Relaxed structures: P42/nmc HfO2(101) on P63/mmc MoS2(0001)

3 cells of HfO2(101) on 8 of MoS2(0001), with [10-1] along [11-20]; the film is strained by +2.9% and +1.4% in the plane and −2.0% along its normal. The learned potential PET-MAD placed the film on the substrate, for up to three pairs of terminations. DFT then relaxed up to 6 Å on each side of the interface, with the rest of the substrate held and the rest of the film rigid, and the same atoms of each slab alone.

The strained slab of P42/nmc HfO2(101) alone (42 Hf and 84 O atoms), relaxed in r2SCAN+rVV10:
126
Lattice="6.3495 0 0 0 10.9977 0 0 0 33.6" pbc="T T F"
O 4.212 0.13 7.296
O 4.213 3.793 7.295
O 4.21 7.461 7.299
O 1.449 1.566 7.608
O 1.448 5.23 7.606
O 1.45 8.897 7.607
Hf 2.414 3.399 8.139
Hf 2.41 7.063 8.138
Hf 2.413 10.731 8.139
Hf 5.539 1.407 8.285
Hf 5.538 5.072 8.285
Hf 5.539 8.739 8.286
O 6.332 3.316 8.81
O 6.334 6.981 8.808
O 6.333 10.647 8.809
O 3.707 1.877 9.106
O 3.705 5.539 9.104
O 3.708 9.213 9.107
O 2.183 7.312 10.149
O 2.182 3.646 10.15
O 2.182 10.979 10.15
O 5.835 1.494 10.486
O 5.834 5.161 10.487
O 5.835 8.826 10.486
Hf 0.344 3.303 11.009
Hf 0.345 6.969 11.009
Hf 0.344 10.635 11.009
Hf 3.514 1.536 11.1
Hf 3.515 5.202 11.099
Hf 3.515 8.868 11.1
O 4.351 3.398 11.624
O 4.351 7.064 11.624
O 4.351 10.73 11.624
O 1.652 1.743 11.919
O 1.652 5.409 11.919
O 1.652 9.074 11.919
O 0.181 3.454 13.067
O 0.181 7.12 13.067
O 0.181 10.786 13.067
O 3.813 1.619 13.369
O 3.813 5.285 13.369
O 3.813 8.95 13.369
Hf 4.66 3.453 13.894
Hf 4.66 7.119 13.894
Hf 4.66 10.785 13.894
Hf 1.469 1.623 13.964
Hf 1.469 5.289 13.964
Hf 1.469 8.955 13.964
O 2.31 3.457 14.496
O 2.31 7.122 14.496
O 2.31 10.788 14.496
O 5.946 1.615 14.791
O 5.946 5.28 14.791
O 5.946 8.946 14.791
O 4.476 3.454 15.938
O 4.476 7.12 15.938
O 4.476 10.786 15.938
O 1.758 1.619 16.24
O 1.758 5.285 16.24
O 1.758 8.95 16.24
Hf 5.764 1.623 16.836
Hf 2.605 3.453 16.766
Hf 5.764 5.289 16.836
Hf 2.605 7.119 16.766
Hf 5.764 8.955 16.836
Hf 2.605 10.785 16.766
O 0.255 3.457 17.368
O 0.255 7.122 17.368
O 0.255 10.788 17.368
O 3.891 1.615 17.663
O 3.891 5.28 17.663
O 3.891 8.946 17.663
O 2.421 3.454 18.81
O 2.421 7.12 18.81
O 2.421 10.786 18.81
O 6.053 1.619 19.112
O 6.053 5.285 19.112
O 6.053 8.95 19.112
Hf 0.55 3.453 19.637
Hf 0.55 7.119 19.637
Hf 0.55 10.785 19.637
Hf 3.709 1.623 19.707
Hf 3.709 5.289 19.707
Hf 3.709 8.955 19.707
O 4.549 3.457 20.239
O 4.549 7.122 20.239
O 4.549 10.788 20.239
O 1.836 1.615 20.534
O 1.836 5.28 20.534
O 1.836 8.946 20.534
O 0.361 3.323 21.679
O 0.361 6.989 21.679
O 0.361 10.655 21.679
O 4.021 1.676 21.98
O 4.021 5.343 21.98
O 4.021 9.008 21.98
Hf 4.854 3.538 22.507
Hf 4.854 7.204 22.507
Hf 4.854 10.87 22.507
Hf 1.675 1.771 22.596
Hf 1.675 5.437 22.596
Hf 1.675 9.103 22.596
O 2.53 3.578 23.117
O 2.53 7.244 23.117
O 2.53 10.91 23.117
O 6.191 1.426 23.463
O 6.191 5.092 23.463
O 6.191 8.758 23.463
O 4.66 3.201 24.504
O 4.66 6.867 24.504
O 4.66 10.533 24.504
O 2.047 1.758 24.8
O 2.047 5.424 24.8
O 2.047 9.09 24.8
Hf 2.836 0.002 25.327
Hf 2.836 3.668 25.327
Hf 2.836 7.334 25.327
Hf 5.958 1.665 25.479
Hf 5.958 5.331 25.479
Hf 5.958 8.997 25.479
O 0.569 3.506 26.011
O 0.569 7.172 26.011
O 0.569 10.838 26.011
O 4.156 1.283 26.324
O 4.156 4.949 26.324
O 4.156 8.615 26.324
